Relaxed surfaces of CoRu (Pmma)

Miller indices refer to the conventional cell with roughly a = 4.1 Å, b = 2.6 Å, c = 4.5 Å. A slab's termination, or an adsorbate's site, needn't be the most stable one. Unless it was free, the lattice is the bulk crystal's, which may come from another functional.

A (100) slab with S added as an adsorbate (Co36Ru36S, net moment 0.5 μB), relaxed in r2SCAN with the first 36 atoms held:
73
Lattice="7.9619 0 0 0 8.8433 0 0 0 24.7539" pbc="T T F"
Ru 1.327 1.48 6.005
Ru 3.981 1.48 6.005
Ru 6.635 1.48 6.005
Co 0 3.7 6.007
Co 2.654 3.7 6.007
Co 5.308 3.7 6.007
Ru 1.327 5.902 6.005
Ru 3.981 5.902 6.005
Ru 6.635 5.902 6.005
Co 0 8.122 6.007
Co 2.654 8.122 6.007
Co 5.308 8.122 6.007
Co 0 0.729 8.007
Co 2.654 0.729 8.007
Co 5.308 0.729 8.007
Ru 1.327 2.984 8.017
Ru 3.981 2.984 8.017
Ru 6.635 2.984 8.017
Co 0 5.151 8.007
Co 2.654 5.151 8.007
Co 5.308 5.151 8.007
Ru 1.327 7.406 8.017
Ru 3.981 7.406 8.017
Ru 6.635 7.406 8.017
Ru 1.327 1.446 10.087
Ru 3.981 1.446 10.087
Ru 6.635 1.446 10.087
Co 0 3.702 10.093
Co 2.654 3.702 10.093
Co 5.308 3.702 10.093
Ru 1.327 5.868 10.087
Ru 3.981 5.868 10.087
Ru 6.635 5.868 10.087
Co 0 8.123 10.093
Co 2.654 8.123 10.093
Co 5.308 8.123 10.093
Ru 3.981 7.397 12.142
Co 0 0.715 12.163
Co 2.659 0.724 12.152
Co 5.303 0.724 12.152
Ru 1.326 2.975 12.165
Ru 3.981 2.976 12.163
Ru 6.636 2.975 12.165
Co 2.64 5.144 12.164
Co 5.322 5.144 12.164
Co 0 5.15 12.179
Ru 1.325 7.397 12.177
Ru 6.637 7.397 12.177
Ru 1.332 1.423 14.226
Ru 3.981 1.44 14.231
Ru 6.63 1.423 14.226
Co 0 3.695 14.228
Co 2.662 3.692 14.243
Co 5.3 3.692 14.243
Ru 3.981 5.873 14.221
Co 2.669 8.109 14.207
Co 5.293 8.109 14.207
Ru 1.334 5.862 14.258
Ru 6.628 5.862 14.258
Co 0 8.098 14.293
Co 0 0.724 16.234
Co 2.64 0.701 16.234
Co 5.322 0.701 16.234
Ru 1.327 2.937 16.225
Ru 6.635 2.937 16.225
Co 2.698 5.117 16.237
Co 5.264 5.117 16.237
Ru 3.981 7.369 16.22
Ru 3.981 2.912 16.257
Co 0.001 5.12 16.313
Ru 1.375 7.36 16.334
Ru 6.587 7.36 16.334
S 0 6.526 17.973

A (100) slab with S added as an adsorbate (Co36Ru36S, net moment 1.4 μB), relaxed in r2SCAN with the first 36 atoms held:
73
Lattice="7.9619 0 0 0 8.8433 0 0 0 24.7539" pbc="T T F"
Ru 1.327 1.48 6.005
Ru 3.981 1.48 6.005
Ru 6.635 1.48 6.005
Co 0 3.7 6.007
Co 2.654 3.7 6.007
Co 5.308 3.7 6.007
Ru 1.327 5.902 6.005
Ru 3.981 5.902 6.005
Ru 6.635 5.902 6.005
Co 0 8.122 6.007
Co 2.654 8.122 6.007
Co 5.308 8.122 6.007
Co 0 0.729 8.007
Co 2.654 0.729 8.007
Co 5.308 0.729 8.007
Ru 1.327 2.984 8.017
Ru 3.981 2.984 8.017
Ru 6.635 2.984 8.017
Co 0 5.151 8.007
Co 2.654 5.151 8.007
Co 5.308 5.151 8.007
Ru 1.327 7.406 8.017
Ru 3.981 7.406 8.017
Ru 6.635 7.406 8.017
Ru 1.327 1.446 10.087
Ru 3.981 1.446 10.087
Ru 6.635 1.446 10.087
Co 0 3.702 10.093
Co 2.654 3.702 10.093
Co 5.308 3.702 10.093
Ru 1.327 5.868 10.087
Ru 3.981 5.868 10.087
Ru 6.635 5.868 10.087
Co 0 8.123 10.093
Co 2.654 8.123 10.093
Co 5.308 8.123 10.093
Co 0 5.138 12.148
Co 0 0.72 12.169
Co 2.651 0.726 12.159
Co 5.311 0.726 12.159
Ru 1.325 2.974 12.17
Ru 3.981 2.981 12.161
Ru 6.637 2.974 12.17
Co 2.647 5.144 12.158
Co 5.315 5.144 12.158
Ru 1.323 7.403 12.171
Ru 3.981 7.404 12.16
Ru 6.639 7.403 12.171
Ru 1.324 1.431 14.241
Ru 3.981 1.442 14.227
Ru 6.638 1.431 14.241
Co 0 3.692 14.243
Co 2.656 3.696 14.24
Co 5.306 3.696 14.24
Ru 1.33 5.857 14.227
Ru 3.981 5.854 14.21
Ru 6.632 5.857 14.227
Co 2.657 8.123 14.23
Co 5.305 8.123 14.23
Co 0 8.108 14.295
Co 2.669 0.753 16.235
Co 5.293 0.753 16.235
Ru 1.333 2.964 16.239
Ru 3.981 2.964 16.245
Ru 6.629 2.964 16.239
Co 2.661 5.149 16.239
Co 5.3 5.149 16.239
Co 0 5.153 16.24
Ru 3.981 7.364 16.22
Co 0 0.797 16.321
Ru 1.432 7.367 16.304
Ru 6.53 7.367 16.304
S 0 8.14 17.894
